Relaxed point defects in Ba4Al5 (P-3m1)

Each is one defect in a periodic cell, named by the atoms that it adds and removes. Nearby atoms may have rearranged, and its site needn't be the most stable one. Unless it was free, the lattice is the bulk crystal's, which may come from another functional.

One interstitial H atom (Al5Ba4H), relaxed in r2SCAN with the lattice free:
10
Lattice="-3.0082 -5.2246 0.0645 -6.0288 0.0071 0.0645 0.0953 0.055 -8.9792" pbc="T T T"
Ba -8.902 -5.121 -6.918
Al -2.87 -1.646 -6.889
Ba -5.781 -3.509 -5.665
H -3.443 -4.312 -4.454
Ba -2.97 -1.886 -3.244
Al -6.038 -3.475 -2.019
Ba -0.012 0.011 -1.991
Al -4.501 -2.59 0.035
Al -2.999 -0.005 -0.016
Al -7.49 -2.598 0.086
